Relaxed surfaces of La2ZnO4 (P42/ncm)

Miller indices refer to the conventional cell with roughly a = 5.5 Å, c = 12.6 Å. A slab's termination, or an adsorbate's site, needn't be the most stable one. Unless it was free, the lattice is the bulk crystal's, which may come from another functional.

A (100) slab (16 La, 32 O and 8 Zn atoms), relaxed in r2SCAN with the first 24 atoms held:
56
Lattice="5.5957 0 0 0 12.5746 0 0 0 26.8314" pbc="T T F"
O 3.076 3.997 11.739
O 5.318 10.284 11.739
La 5.524 4.556 11.945
La 2.87 10.843 11.945
Zn 0 0 12.017
Zn 2.798 6.287 12.017
La 2.726 1.732 12.089
La 0.072 8.019 12.089
O 0.278 2.291 12.295
O 2.52 8.578 12.295
O 4.197 0 13.416
O 1.399 5.983 13.416
O 4.197 6.287 13.416
O 1.399 12.27 13.416
O 2.52 2.291 14.537
O 0.278 8.578 14.537
La 0.072 1.732 14.743
La 2.726 8.019 14.743
Zn 2.798 0 14.815
Zn 0 6.287 14.815
La 2.87 4.556 14.886
La 5.524 10.843 14.886
O 5.318 3.997 15.092
O 3.076 10.284 15.092
O 4.632 0.005 8.115
O 3.761 6.293 8.115
Zn 2.985 0.206 9.15
Zn 5.408 6.494 9.15
O 2.44 2.169 9.191
O 0.358 8.457 9.191
La 0.076 1.721 9.283
La 2.943 4.458 9.337
La 2.722 8.008 9.283
La 5.451 10.745 9.337
O 5.258 3.964 9.618
O 3.136 10.251 9.618
O 1.425 6.155 10.365
O 1.373 12.442 10.365
O 4.16 0.332 10.766
O 4.234 6.619 10.766
O 1.462 6.222 16.046
O 1.336 12.509 16.046
O 4.136 0.209 16.476
O 4.258 6.497 16.476
O 0.361 2.243 17.368
O 3.031 4.115 17.37
O 2.437 8.53 17.368
O 5.363 10.402 17.37
La 5.528 4.492 17.461
La 2.866 10.779 17.461
La 2.621 1.751 17.551
La 0.177 8.038 17.551
Zn 2.621 6.217 17.656
Zn 0.177 12.504 17.656
O 0.956 6.212 18.715
O 1.841 12.499 18.715

A (100) slab (16 La, 32 O and 8 Zn atoms), relaxed in r2SCAN with the first 24 atoms held:
56
Lattice="5.5957 0 0 0 12.5746 0 0 0 26.8314" pbc="T T F"
O 3.076 3.997 11.739
O 5.318 10.284 11.739
La 5.524 4.556 11.945
La 2.87 10.843 11.945
Zn 0 0 12.017
Zn 2.798 6.287 12.017
La 2.726 1.732 12.089
La 0.072 8.019 12.089
O 0.278 2.291 12.295
O 2.52 8.578 12.295
O 4.197 0 13.416
O 1.399 5.983 13.416
O 4.197 6.287 13.416
O 1.399 12.27 13.416
O 2.52 2.291 14.537
O 0.278 8.578 14.537
La 0.072 1.732 14.743
La 2.726 8.019 14.743
Zn 2.798 0 14.815
Zn 0 6.287 14.815
La 2.87 4.556 14.886
La 5.524 10.843 14.886
O 5.318 3.997 15.092
O 3.076 10.284 15.092
O 4.618 0.068 8.121
O 1.819 6.165 8.118
Zn 2.959 0.187 9.165
Zn 0.152 6.269 9.174
La 0.039 1.752 9.294
O 2.419 2.184 9.261
La 2.608 8.023 9.291
La 2.825 4.477 9.351
O 0.307 8.493 9.393
La 5.426 10.765 9.362
O 5.326 4.084 9.502
O 3.071 10.31 9.587
O 4.113 6.478 10.352
O 1.34 12.468 10.376
O 4.145 0.32 10.773
O 1.321 6.236 10.787
O 1.321 12.523 16.045
O 4.145 6.607 16.059
O 4.113 0.191 16.479
O 1.34 6.18 16.455
O 3.071 4.023 17.245
O 5.326 10.371 17.33
O 0.307 2.206 17.438
La 2.608 1.736 17.541
La 5.426 4.477 17.469
La 0.039 8.039 17.537
La 2.825 10.764 17.48
O 2.419 8.471 17.571
Zn 2.959 6.475 17.666
Zn 0.152 12.557 17.657
O 4.618 6.355 18.71
O 1.819 12.452 18.713

A (100) slab (16 La, 32 O and 8 Zn atoms), relaxed in r2SCAN with the first 28 atoms held:
56
Lattice="5.5957 0 0 0 12.5746 0 0 0 25.7102" pbc="T T F"
O 2.52 2.291 10.618
O 0.278 8.578 10.618
La 0.072 1.732 10.824
La 2.726 8.019 10.824
Zn 2.798 0 10.896
Zn 0 6.287 10.896
La 2.87 4.556 10.967
La 5.524 10.843 10.967
O 5.318 3.997 11.173
O 3.076 10.284 11.173
O 1.399 0 12.295
O 4.197 0.304 12.295
O 1.399 6.287 12.295
O 4.197 6.592 12.295
O 3.076 3.997 13.416
O 5.318 10.284 13.416
La 5.524 4.556 13.622
La 2.87 10.843 13.622
Zn 0 0 13.693
Zn 2.798 6.287 13.693
La 2.726 1.732 13.765
La 0.072 8.019 13.765
O 0.278 2.291 13.971
O 2.52 8.578 13.971
O 4.197 0 15.092
O 1.399 5.983 15.092
O 4.197 6.287 15.092
O 1.399 12.27 15.092
Zn 2.782 6.109 7.889
Zn 0.016 12.396 7.889
La 2.695 1.841 8.341
La 5.506 4.54 8.266
La 0.103 8.128 8.341
La 2.888 10.827 8.266
O 3.258 4.01 8.391
O 5.136 10.297 8.391
O 0.408 2.423 8.502
O 2.39 8.711 8.502
O 4.17 0.152 9.35
O 1.371 6.062 9.386
O 4.224 6.439 9.35
O 1.427 12.349 9.386
O 2.533 2.28 16.026
O 0.265 8.567 16.026
O 5.252 4.032 16.289
O 3.142 10.319 16.289
La 0.08 1.76 16.449
La 2.717 8.047 16.449
La 2.892 4.575 16.597
Zn 0.003 6.166 16.569
La 5.501 10.863 16.597
Zn 2.795 12.453 16.569
O 4.341 0.104 17.657
O 1.557 6.283 17.656
O 4.052 6.391 17.657
O 1.241 12.571 17.656

A (112) slab (32 La, 64 O and 16 Zn atoms), relaxed in r2SCAN with the first 44 atoms held:
112
Lattice="7.9135 0 0 0 14.8574 0 0 0 29.2791" pbc="T T F"
La 0 1.694 12.129
La 2.08 13.162 12.213
La 5.834 13.162 12.213
O 1.586 6.206 12.511
O 6.328 6.206 12.511
O 1.978 3.214 12.965
O 5.935 3.214 12.965
Zn 0 10.642 12.965
O 1.978 10.642 12.965
Zn 3.957 10.642 12.965
O 5.935 10.642 12.965
O 1.586 0.221 13.42
O 6.328 0.221 13.42
La 2.08 8.123 13.717
La 5.834 8.123 13.717
La 0 4.733 13.802
O 3.957 12.79 13.853
La 3.957 4.625 13.973
O 3.957 1.902 14.477
O 0 9.331 14.477
O 0 12.372 14.518
Zn 1.978 2.16 14.64
Zn 5.935 2.16 14.64
O 0 2.418 14.802
O 3.957 6.806 14.761
O 3.957 9.846 14.802
La 0 14.552 15.306
O 0 6.387 15.426
La 3.957 14.444 15.478
La 1.877 11.054 15.562
La 6.037 11.054 15.562
O 2.371 4.099 15.86
O 5.542 4.099 15.86
O 1.978 1.106 16.314
O 5.935 1.106 16.314
Zn 0 8.535 16.314
O 1.978 8.535 16.314
Zn 3.957 8.535 16.314
O 5.935 8.535 16.314
O 2.371 12.971 16.768
O 5.542 12.971 16.768
La 1.877 6.016 17.066
La 6.037 6.016 17.066
La 3.957 2.626 17.15
O 7.46 5.638 7.286
O 0.001 1.605 8.041
O 3.938 1.313 8.099
Zn 6.272 6.659 8.143
La 0.008 3.929 8.586
La 1.868 0.455 8.899
La 6.026 0.476 8.896
La 3.933 3.473 8.955
O 7.871 10.734 9.148
O 2.111 4.917 9.3
O 5.662 5.06 9.336
O 5.742 7.925 9.39
O 2.038 12.977 9.479
O 5.856 12.985 9.47
Zn 7.892 12.653 9.662
Zn 3.95 12.844 9.719
O 2.023 7.937 9.905
O 5.637 2.242 10.311
La 6.07 10.085 10.326
O 2.265 2.176 10.364
La 1.78 10.121 10.369
La 3.884 6.765 10.531
O 7.893 14.787 10.532
La 0.129 6.8 10.697
O 3.959 11.329 10.96
O 7.891 4.158 11.08
O 3.961 14.408 11.146
Zn 1.963 4.153 11.199
Zn 5.929 4.296 11.26
O 3.938 4.461 11.46
O 7.809 8.923 11.558
O 0.004 12.075 11.552
La 3.973 1.725 12.066
O 4.01 8.457 12.137
O 0.053 10.721 17.142
La 0.016 2.595 17.213
O 3.961 7.103 17.727
O 3.852 10.255 17.721
O 7.895 14.716 17.819
Zn 1.972 0.024 18.019
Zn 5.92 0.167 18.08
O 0.004 4.769 18.133
O 3.935 0.162 18.199
O 0.002 7.849 18.319
La 4.086 12.377 18.583
O 3.937 4.39 18.748
La 7.841 12.412 18.748
O 6.222 2.144 18.915
La 5.737 9.056 18.91
O 1.68 2.078 18.968
La 2.113 9.092 18.954
O 5.979 11.241 19.374
Zn 7.907 6.333 19.56
Zn 3.935 6.524 19.617
O 1.899 6.192 19.809
O 5.994 6.201 19.8
O 1.786 11.252 19.889
O 1.705 14.117 19.943
O 6.068 14.26 19.979
O 3.914 8.443 20.131
La 7.89 0.847 20.324
La 2.069 3.844 20.383
La 5.825 3.865 20.38
La 3.964 0.391 20.693
Zn 2.315 12.518 21.136
O 3.958 2.715 21.238
O 7.895 3.007 21.18
O 3.504 13.54 21.993

A (111) slab (24 La, 48 O and 12 Zn atoms), relaxed in r2SCAN with the first 36 atoms held:
84
Lattice="7.9135 0 0 3.9568 13.1824 0 0 0 26.7414" pbc="T T F"
O 7.914 8.504 11.373
O 3.957 3.926 11.594
Zn 1.978 4.216 11.686
Zn 5.935 4.216 11.686
Zn 3.957 10.807 11.686
O 5.935 10.807 11.686
Zn 7.914 10.807 11.686
O 9.892 10.807 11.686
O 7.914 4.506 11.777
O 7.914 13.11 11.998
O 2.371 6.401 12.373
O 5.542 6.401 12.373
O 3.957 12.874 12.748
La 7.914 2.001 12.956
La 3.957 1.94 13.15
La 6.037 8.562 13.053
La 9.79 8.562 13.053
O 3.957 9.923 13.481
O 1.978 3.622 13.573
O 5.935 3.622 13.573
O 7.914 10.504 13.664
La 3.957 5.304 13.996
La 5.834 11.865 14.093
La 9.993 11.865 14.093
La 7.914 5.243 14.189
O 7.914 7.552 14.398
O 2.371 0.843 14.772
O 5.542 0.843 14.772
O 3.957 7.317 15.147
O 7.914 2.738 15.369
Zn 1.978 3.028 15.46
Zn 5.935 3.028 15.46
Zn 3.957 9.619 15.46
O 5.935 9.619 15.46
Zn 7.914 9.619 15.46
O 9.892 9.619 15.46
O 3.957 5.246 7.947
O 7.914 5.261 7.956
Zn 1.977 5.673 8.011
Zn 5.936 5.673 8.011
O 5.945 11.796 7.951
O 9.882 11.796 7.951
Zn 7.914 12.178 7.996
Zn 3.957 12.299 7.983
O 7.914 0.843 8.928
O 3.957 0.776 9.058
O 5.979 7.389 9.089
O 9.848 7.389 9.089
La 3.957 3.191 9.341
La 7.914 3.07 9.437
La 5.862 9.732 9.409
La 9.965 9.732 9.409
O 7.914 10.917 9.643
O 1.981 4.469 9.671
O 5.933 4.469 9.671
O 3.957 11.281 9.729
La 7.914 6.472 10.251
La 5.978 13.097 10.291
La 9.849 13.097 10.291
La 3.957 6.532 10.372
O 3.957 8.758 10.792
O 1.643 2.026 11.115
O 6.27 2.026 11.115
O 3.957 3.191 15.521
O 3.957 11.864 15.784
O 1.76 5.23 15.936
O 6.154 5.23 15.936
O 7.914 11.714 16.186
La 3.957 0.708 16.751
La 7.914 0.754 16.936
La 5.857 7.32 16.883
La 9.97 7.32 16.883
O 1.949 2.842 17.599
O 5.964 2.842 17.599
La 7.914 4.257 17.574
O 7.914 9.346 17.626
O 3.957 9.447 17.593
La 5.988 10.779 17.603
La 9.839 10.779 17.603
La 3.957 4.11 17.661
O 3.957 6.32 17.94
O 7.914 6.426 17.891
O 5.873 12.976 17.857
O 9.954 12.976 17.857

A (113) slab (32 La, 64 O and 16 Zn atoms), relaxed in r2SCAN with the first 44 atoms held:
112
Lattice="7.9135 0 0 3.9568 17.2923 0 0 0 27.1491" pbc="T T F"
La 3.957 0.469 11.812
La 6.037 9.045 11.886
La 9.79 9.045 11.886
O 3.957 14.853 11.927
La 7.914 0.329 11.96
O 1.978 6.428 12.136
Zn 3.957 6.428 12.136
O 5.935 6.428 12.136
Zn 7.914 6.428 12.136
Zn 5.935 15.074 12.136
Zn 9.892 15.074 12.136
La 7.914 12.526 12.312
O 7.914 15.295 12.345
La 1.877 3.811 12.386
La 6.037 3.811 12.386
La 3.957 12.387 12.46
O 7.914 2.316 13.155
O 3.957 4.848 13.366
O 7.914 8.363 13.423
O 5.542 10.692 13.441
O 10.285 10.692 13.441
O 5.935 13.716 13.575
O 9.892 13.716 13.575
O 3.957 1.776 13.726
O 5.542 16.74 13.708
O 10.285 16.74 13.708
O 7.914 5.291 13.783
O 3.957 7.824 13.994
La 3.957 15.045 14.689
La 2.08 6.329 14.763
La 5.834 6.329 14.763
O 7.914 12.137 14.804
La 7.914 14.905 14.837
O 1.978 3.712 15.013
Zn 3.957 3.712 15.013
O 5.935 3.712 15.013
Zn 7.914 3.712 15.013
Zn 5.935 12.358 15.013
Zn 9.892 12.358 15.013
La 3.957 9.81 15.189
O 3.957 12.579 15.222
La 2.08 1.094 15.263
La 5.834 1.094 15.263
La 7.914 9.671 15.337
O 6 1.911 7.937
O 1.965 4.011 8.426
O 7.895 12.899 8.41
O 3.976 13.13 8.417
O 6.106 4.54 8.505
O 3.809 7.118 8.463
La 4.191 3.091 8.763
La 7.787 3.02 8.934
La 9.97 11.842 9.033
O 9.818 9.515 9.122
La 5.847 11.774 9.075
O 3.803 0.622 9.185
Zn 5.886 0.554 9.222
Zn 3.842 8.91 9.231
O 5.967 9.37 9.154
O 0.111 0.4 9.35
Zn 7.915 9.197 9.365
Zn 1.975 0.553 9.464
La 2.079 6.063 9.485
La 5.741 6.424 9.526
La 7.902 14.843 9.613
La 3.952 15.103 9.566
O 7.959 7.518 10.326
O 9.829 16.186 10.29
O 5.994 16.037 10.378
O 3.946 4.88 10.471
O 3.941 11.085 10.55
O 9.599 13.385 10.723
O 6.231 13.285 10.757
O 7.969 4.459 10.914
O 5.785 1.873 11.006
O 7.894 10.562 11.013
O 3.965 8.173 11.062
O 2.039 1.712 11.197
O 9.831 8.427 15.952
O 7.905 1.966 16.087
O 6.085 8.267 16.143
O 7.934 16.87 16.136
O 3.901 5.68 16.235
O 6.228 14.047 16.426
O 9.596 14.147 16.392
O 3.972 16.347 16.599
O 7.924 5.26 16.678
O 3.911 2.622 16.823
O 9.833 11.395 16.771
O 5.998 11.246 16.859
La 7.925 12.588 17.537
La 6.129 3.716 17.623
La 3.962 12.328 17.583
La 1.877 4.076 17.664
Zn 9.895 9.587 17.685
Zn 3.956 0.942 17.784
O 3.845 9.74 17.799
Zn 8.028 1.23 17.918
Zn 5.984 9.586 17.927
O 2.052 0.625 18.027
O 5.903 0.769 17.995
O 8.067 9.517 17.964
La 5.857 15.59 18.116
La 9.98 15.658 18.075
La 4.083 7.12 18.215
La 7.679 7.049 18.386
O 5.764 5.599 18.644
O 8.061 3.021 18.686
O 1.992 6.128 18.723
O 3.937 14.302 18.732
O 7.932 14.532 18.739
O 5.871 8.229 19.212

A (101) slab (48 La, 96 O and 24 Zn atoms), relaxed in r2SCAN with the first 72 atoms held:
168
Lattice="11.1914 0 0 0 13.7634 0 0 0 30.9771" pbc="T T F"
La 5.524 1.916 12.163
La 11.12 1.916 12.163
O 3.076 8.145 12.255
O 8.671 8.145 12.255
La 5.524 8.74 12.294
La 11.12 8.74 12.294
Zn 2.798 3.469 12.932
Zn 8.394 3.469 12.932
Zn 2.798 10.351 12.932
Zn 8.394 10.351 12.932
La 0.072 11.962 13.571
La 5.667 11.962 13.571
O 2.52 12.556 13.61
O 8.116 12.556 13.61
La 0.072 5.022 13.702
La 5.667 5.022 13.702
O 1.399 2.622 14.087
O 6.995 2.622 14.087
O 2.52 5.449 14.117
O 8.116 5.449 14.117
O 4.197 2.9 14.21
O 9.792 2.9 14.21
O 1.399 9.782 14.21
O 6.995 9.782 14.21
O 5.318 7.234 14.304
O 10.914 7.234 14.304
O 4.197 10.06 14.334
O 9.792 10.06 14.334
La 2.87 7.661 14.719
La 8.465 7.661 14.719
O 5.318 0.126 14.811
O 10.914 0.126 14.811
La 2.87 0.72 14.85
La 8.465 0.72 14.85
Zn 0 2.332 15.489
Zn 5.596 2.332 15.489
Zn 0 9.213 15.489
Zn 5.596 9.213 15.489
La 2.726 3.943 16.127
La 8.322 3.943 16.127
O 0.278 4.537 16.166
O 5.873 4.537 16.166
La 2.726 10.766 16.258
La 8.322 10.766 16.258
O 1.399 8.367 16.643
O 6.995 8.367 16.643
O 0.278 11.193 16.674
O 5.873 11.193 16.674
O 1.399 1.763 16.767
O 6.995 1.763 16.767
O 4.197 8.645 16.767
O 9.792 8.645 16.767
O 4.197 2.041 16.89
O 9.792 2.041 16.89
O 3.076 12.978 16.86
O 8.671 12.978 16.86
La 5.524 13.405 17.275
La 11.12 13.405 17.275
O 3.076 5.87 17.367
O 8.671 5.87 17.367
La 5.524 6.465 17.406
La 11.12 6.465 17.406
Zn 2.798 1.194 18.045
Zn 8.394 1.194 18.045
Zn 2.798 8.076 18.045
Zn 8.394 8.076 18.045
La 0.072 9.687 18.683
La 5.667 9.687 18.683
O 2.52 10.281 18.722
O 8.116 10.281 18.722
La 0.072 2.747 18.814
La 5.667 2.747 18.814
Zn 2.641 6.078 8.174
Zn 2.67 12.971 8.175
O 1.99 7.806 8.348
O 1.978 0.913 8.395
La 10.811 0.317 8.831
La 6.037 7.121 8.84
La 10.833 7.218 8.834
La 6.073 0.197 8.852
O 1.612 4.702 8.901
O 1.597 11.605 8.884
O 8.33 0.992 8.982
O 7.022 5.037 9.108
O 4.206 5.681 9.14
O 8.306 7.845 9.106
O 7.013 11.919 9.137
O 4.238 12.54 9.096
O 9.787 5.236 9.235
O 9.792 12.128 9.227
O 4.986 9.183 9.603
La 2.665 9.643 9.644
O 5.154 2.331 9.675
La 2.728 2.733 9.681
O 10.932 2.386 9.823
La 8.503 3.165 9.77
O 10.868 9.256 9.803
La 8.506 10.075 9.755
Zn 5.521 4.331 10.112
Zn 5.502 11.114 10.084
Zn 0.073 4.439 10.184
Zn 0.051 11.256 10.171
La 8.351 6.151 11.118
O 0.407 6.763 11.099
La 2.758 6.064 11.188
O 6.029 6.804 11.215
La 2.726 12.938 11.2
La 8.386 13.061 11.202
O 0.277 13.519 11.254
O 5.995 13.605 11.37
O 1.432 10.715 11.538
O 6.968 3.916 11.622
O 1.426 4.023 11.615
O 6.971 10.631 11.553
O 3.03 1.434 11.747
O 4.224 4.272 11.711
O 4.216 11.069 11.657
O 9.834 4.271 11.803
O 9.836 11.026 11.756
O 8.771 1.436 11.958
O 2.42 3.228 19.019
O 1.357 0.392 19.174
O 8.161 3.229 19.23
O 1.355 7.4 19.221
O 6.968 0.391 19.266
O 6.975 7.358 19.32
O 9.765 0.64 19.362
O 4.223 0.748 19.355
O 9.759 7.711 19.439
O 4.22 7.796 19.424
O 5.196 4.822 19.608
O 10.914 4.908 19.723
La 2.805 5.366 19.775
La 8.465 5.488 19.777
O 5.162 11.623 19.762
La 8.434 12.362 19.789
O 10.785 11.664 19.878
La 2.84 12.275 19.859
Zn 11.118 0.224 20.793
Zn 11.14 7.171 20.806
Zn 5.671 0.333 20.865
Zn 5.689 7.313 20.893
La 2.688 1.499 21.207
O 0.259 2.277 21.154
La 2.685 8.352 21.222
O 0.323 9.171 21.174
La 8.464 1.931 21.296
O 6.037 2.332 21.302
La 8.526 8.784 21.333
O 6.206 9.244 21.374
O 1.405 13.191 21.742
O 1.4 6.299 21.751
O 4.179 6.508 21.84
O 6.985 12.746 21.837
O 6.954 5.887 21.881
O 2.885 10.582 21.871
O 4.169 13.389 21.869
O 2.861 3.671 21.995
La 0.38 4.347 22.146
La 5.119 4.467 22.125
O 9.595 6.821 22.093
La 0.358 11.209 22.144
La 5.155 11.306 22.137
O 9.579 13.724 22.077
O 9.213 3.75 22.582
O 9.201 10.621 22.629
Zn 8.522 5.456 22.802
Zn 8.55 12.349 22.803
